Relaxed point defects in Sc2MoSi2 (Immm)

Each is one defect in a periodic cell, named by the atoms that it adds and removes. Nearby atoms may have rearranged, and its site needn't be the most stable one. Unless it was free, the lattice is the bulk crystal's, which may come from another functional.

One Sc vacancy (Mo12Sc23Si24), relaxed in r2SCAN:
59
Lattice="0 -5.8696 8.3725 0 0 16.7451 -10.5846 0 0" pbc="T T T"
Mo -3.528 0 0.028
Mo -10.543 0 0.065
Mo -7.098 0 0.065
Sc -5.269 0 2.295
Sc -1.787 0 2.295
Si -10.522 -1.161 4.129
Si -7.119 -1.161 4.129
Mo -5.321 -2.921 4.192
Mo -1.736 -2.921 4.192
Si -3.528 -1.174 4.209
Sc -8.821 0 6.105
Sc -5.312 0 6.101
Sc -1.744 0 6.101
Sc -10.582 -2.944 6.456
Sc -7.059 -2.944 6.456
Sc -3.528 -2.939 6.469
Si -8.821 -4.096 8.372
Si -5.313 -4.121 8.372
Si -1.743 -4.121 8.372
Si -8.821 -1.761 8.357
Si -5.292 -1.777 8.377
Si -1.764 -1.777 8.377
Mo -7.05 0 8.372
Mo -3.528 0 8.363
Mo -0.006 0 8.372
Sc -10.578 -2.915 10.282
Sc -7.063 -2.915 10.282
Sc -3.528 -2.938 10.296
Sc -8.821 0 10.63
Sc -5.268 0 10.641
Sc -1.789 0 10.641
Si -10.522 -4.708 12.502
Si -7.119 -4.708 12.502
Si -7.053 -1.164 12.54
Si -0.003 -1.164 12.54
Si -3.528 -4.696 12.582
Mo -8.821 -2.908 12.58
Mo -5.321 -2.949 12.564
Mo -1.736 -2.949 12.564
Si -3.528 -1.178 12.575
Sc -8.821 0 14.498
Sc -5.31 0 14.482
Sc -1.746 0 14.482
Sc -10.582 -2.926 14.829
Sc -7.059 -2.926 14.829
Sc -3.528 -2.93 14.842
Si -8.821 -4.109 16.729
Si -8.821 -1.773 16.744
Si -5.313 -1.748 16.744
Si -1.743 -1.748 16.744
Si -5.292 -4.093 16.75
Si -1.764 -4.093 16.75
Sc -10.578 -2.955 18.654
Sc -7.063 -2.955 18.654
Sc -3.528 -2.932 18.668
Si -7.053 -4.706 20.912
Si -3.528 -4.692 20.948
Si -0.003 -4.706 20.912
Mo -8.821 -2.962 20.953

One Mo vacancy (Mo11Sc24Si24), relaxed in r2SCAN:
59
Lattice="0 -5.8696 8.3725 0 0 16.7451 -10.5846 0 0" pbc="T T T"
Mo -7.016 0 0
Mo -3.569 0 0
Sc -8.774 0 2.284
Sc -5.292 0 2.281
Sc -1.81 0 2.284
Si 0 -1.162 4.137
Mo -8.822 -2.935 4.186
Mo -5.292 -2.935 4.186
Mo -1.763 -2.935 4.186
Si -7.051 -1.172 4.189
Si -3.534 -1.172 4.189
Sc -8.832 0 6.098
Sc -5.292 0 6.107
Sc -1.753 0 6.098
Sc 0 -2.911 6.443
Sc -7.081 -2.954 6.47
Sc -3.503 -2.954 6.47
Si -8.926 -4.189 8.373
Si -1.659 -4.189 8.373
Si -5.292 -4.086 8.373
Si -8.818 -1.793 8.373
Si -5.292 -1.756 8.373
Si -1.766 -1.793 8.373
Mo -7.06 0 8.373
Mo -3.525 0 8.373
Mo 0 0 8.373
Sc -7.081 -2.954 10.275
Sc -3.503 -2.954 10.275
Sc 0 -2.911 10.302
Sc -8.832 0 10.647
Sc -5.292 0 10.638
Sc -1.753 0 10.647
Si 0 -4.708 12.509
Si -7.051 -4.698 12.562
Si -3.534 -4.698 12.562
Mo -8.822 -2.935 12.559
Mo -5.292 -2.935 12.559
Mo -1.763 -2.935 12.559
Si -7.051 -1.172 12.556
Si -3.534 -1.172 12.556
Si 0 -1.162 12.608
Sc -8.774 0 14.461
Sc -5.292 0 14.464
Sc -1.81 0 14.461
Sc 0 -2.958 14.815
Sc -7.081 -2.916 14.842
Sc -3.503 -2.916 14.842
Si -8.818 -4.077 16.745
Si -5.292 -4.113 16.745
Si -1.766 -4.077 16.745
Si -5.292 -1.783 16.745
Si -8.926 -1.681 16.745
Si -1.659 -1.681 16.745
Sc -7.081 -2.916 18.648
Sc -3.503 -2.916 18.648
Sc 0 -2.958 18.675
Si -7.051 -4.698 20.928
Si -3.534 -4.698 20.928
Si 0 -4.708 20.981

One Si vacancy (Mo12Sc24Si23), relaxed in r2SCAN:
59
Lattice="0 -5.8696 8.3725 0 0 16.7451 -10.5846 0 0" pbc="T T T"
Sc -8.837 -0.009 2.303
Sc -5.292 0 2.286
Sc -1.748 -0.009 2.303
Si -7.056 -1.181 4.186
Si -3.529 -1.181 4.186
Si 0 -1.149 4.186
Sc -8.837 -0.009 6.069
Sc -5.292 0 6.087
Sc -1.748 -0.009 6.069
Sc -7.057 -2.936 6.462
Sc -3.528 -2.936 6.462
Sc 0 -2.939 6.451
Mo -7.065 -5.863 8.386
Mo -3.519 -5.863 8.386
Mo 0 -5.853 8.397
Si -8.828 -4.096 8.387
Si -5.292 -4.1 8.387
Si -1.757 -4.096 8.387
Si -8.826 -1.756 8.361
Si -5.292 -1.761 8.364
Si -1.759 -1.756 8.361
Sc -7.064 -2.928 10.293
Sc -3.521 -2.928 10.293
Sc 0 -2.873 10.304
Sc -8.818 -0.002 10.642
Sc -1.766 -0.002 10.642
Si -7.106 -4.707 12.559
Si -3.479 -4.707 12.559
Mo -5.292 -2.951 12.559
Mo -8.773 -2.884 12.559
Mo -1.812 -2.884 12.559
Si -7.042 -1.178 12.559
Si -3.542 -1.178 12.559
Si 0 -1.218 12.559
Sc -8.818 -0.002 14.476
Sc -1.766 -0.002 14.476
Sc -7.064 -2.928 14.824
Sc -3.521 -2.928 14.824
Sc 0 -2.873 14.814
Mo -7.065 -5.863 16.732
Mo -3.519 -5.863 16.732
Mo 0 -5.853 16.721
Si -8.828 -4.096 16.731
Si -5.292 -4.1 16.73
Si -1.757 -4.096 16.731
Si -8.826 -1.756 16.757
Si -5.292 -1.761 16.754
Si -1.759 -1.756 16.757
Sc -7.057 -2.936 18.655
Sc -3.528 -2.936 18.655
Sc 0 -2.939 18.667
Sc -5.292 -5.861 19.003
Si -7.053 -4.71 20.931
Si -3.531 -4.71 20.931
Si 0 -4.724 20.931
Mo -8.821 -2.954 20.931
Mo -5.292 -2.953 20.931
Mo -1.764 -2.954 20.931
Sc -5.292 -5.861 22.859
